Relaxed structures from a DFT study of TiO (P-62m)

They can include metastable forms and reference structures, such as a clean host or a free molecule. Learned potentials proposed many of the starting structures, and made any amorphous part.

A crystal (TiO), relaxed in rev-vdW-DF2:
{"group": "P-62m", "cell": {"a": 4.993, "c": 2.857}, "sites": [["O", "3f", 0, 0.3941, 0], ["Ti", "1a", 0, 0, 0], ["Ti", "2d", "1/3", "2/3", 0.5]]}
